Relaxed surfaces of Li7Hf14N18 (C2/m)

Miller indices refer to the conventional cell with roughly a = 5.5 Å, b = 9.6 Å, c = 15.9 Å, beta = 96.7°. A slab's termination, or an adsorbate's site, needn't be the most stable one. Unless it was free, the lattice is the bulk crystal's, which may come from another functional.

A (001) slab (14 Hf, 7 Li and 18 N atoms), relaxed in RPBE:
39
Lattice="5.6115 0 0 -2.8057 4.8597 0 0 0 29.7294" pbc="T T F"
Li 2.806 1.619 7.425
Li 0 3.239 7.425
Li 2.805 4.859 7.414
N 0.936 1.62 8.403
N 3.741 3.238 8.403
N 0.934 4.859 8.403
Hf 4.68 1.611 9.588
Hf 1.875 3.247 9.588
Hf -0.945 4.859 9.588
N 0 0 10.903
N 2.806 1.619 10.942
N 0 3.239 10.942
Hf 3.787 0 12.275
Hf 0.912 1.579 12.275
Hf -1.894 3.28 12.275
N 1.888 0 13.552
N -0.944 1.635 13.552
N 1.861 3.224 13.552
Li 0 0 14.865
Hf 2.806 1.62 14.865
Hf 0 3.24 14.865
N 3.723 0 16.178
N 0.944 1.636 16.178
N -1.861 3.224 16.178
Hf 1.824 0 17.455
Hf -0.912 1.58 17.455
Hf 1.894 3.28 17.455
N 0 0 18.827
N 2.806 1.62 18.787
N 0 3.24 18.787
Hf 3.75 0.001 20.142
Hf 0.931 1.613 20.142
Hf -1.875 3.248 20.142
N 1.872 0.001 21.326
N -0.936 1.621 21.326
N 1.87 3.239 21.326
Li 0 0.001 22.315
Li 2.806 1.62 22.304
Li 0 3.24 22.304

A (001) slab with CO added as an adsorbate (1 C, 14 Hf, 7 Li, 18 N and 1 O atoms), relaxed in RPBE with the first 30 atoms held:
41
Lattice="5.6115 0 0 -2.8057 4.8597 0 0 0 29.7294" pbc="T T F"
Li 2.806 1.619 6.175
Li 0 3.239 6.175
Li 2.805 4.859 6.164
N 0.936 1.62 7.153
N 3.741 3.238 7.153
N 0.934 4.859 7.153
Hf 4.68 1.611 8.338
Hf 1.875 3.247 8.338
Hf -0.945 4.859 8.338
N 0 0 9.653
N 2.806 1.619 9.692
N 0 3.239 9.692
Hf 3.787 0 11.025
Hf 0.912 1.579 11.025
Hf -1.894 3.28 11.025
N 1.888 0 12.302
N -0.944 1.635 12.302
N 1.861 3.224 12.302
Li 0 0 13.615
Hf 2.806 1.62 13.615
Hf 0 3.24 13.615
N 3.723 0 14.928
N 0.944 1.636 14.928
N -1.861 3.224 14.928
Hf 1.824 0 16.205
Hf -0.912 1.58 16.205
Hf 1.894 3.28 16.205
N 2.806 1.62 17.537
N 0 3.24 17.537
N 0 0 17.577
Hf 3.755 0.001 18.896
Hf 0.928 1.608 18.896
Hf -1.878 3.253 18.897
N 1.878 0 20.069
N -0.939 1.627 20.069
N 1.867 3.234 20.07
Li 2.805 1.62 21.043
Li 0.001 3.24 21.044
Li 0 0.003 21.147
C 0.006 0.019 23.356
O 0.015 0.024 24.513

A (001) slab with CO added as an adsorbate (1 C, 14 Hf, 7 Li, 18 N and 1 O atoms), relaxed in RPBE with the first 30 atoms held:
41
Lattice="5.6115 0 0 -2.8057 4.8597 0 0 0 29.7294" pbc="T T F"
Li 2.806 1.619 6.175
Li 0 3.239 6.175
Li 2.805 4.859 6.164
N 0.936 1.62 7.153
N 3.741 3.238 7.153
N 0.934 4.859 7.153
Hf 4.68 1.611 8.338
Hf 1.875 3.247 8.338
Hf -0.945 4.859 8.338
N 0 0 9.653
N 2.806 1.619 9.692
N 0 3.239 9.692
Hf 3.787 0 11.025
Hf 0.912 1.579 11.025
Hf -1.894 3.28 11.025
N 1.888 0 12.302
N -0.944 1.635 12.302
N 1.861 3.224 12.302
Li 0 0 13.615
Hf 2.806 1.62 13.615
Hf 0 3.24 13.615
N 3.723 0 14.928
N 0.944 1.636 14.928
N -1.861 3.224 14.928
Hf 1.824 0 16.205
Hf -0.912 1.58 16.205
Hf 1.894 3.28 16.205
N 2.806 1.62 17.537
N 0 3.24 17.537
N 0 0 17.577
Hf 3.746 0.007 18.896
Hf 0.938 1.613 18.896
Hf 3.734 3.241 18.896
N -0.93 1.622 20.069
N 1.867 3.244 20.069
N -0.936 4.855 20.069
Li 0 3.24 21.043
Li 0 0 21.052
Li 2.806 1.619 21.141
C 2.805 1.612 23.354
O 2.802 1.61 24.511
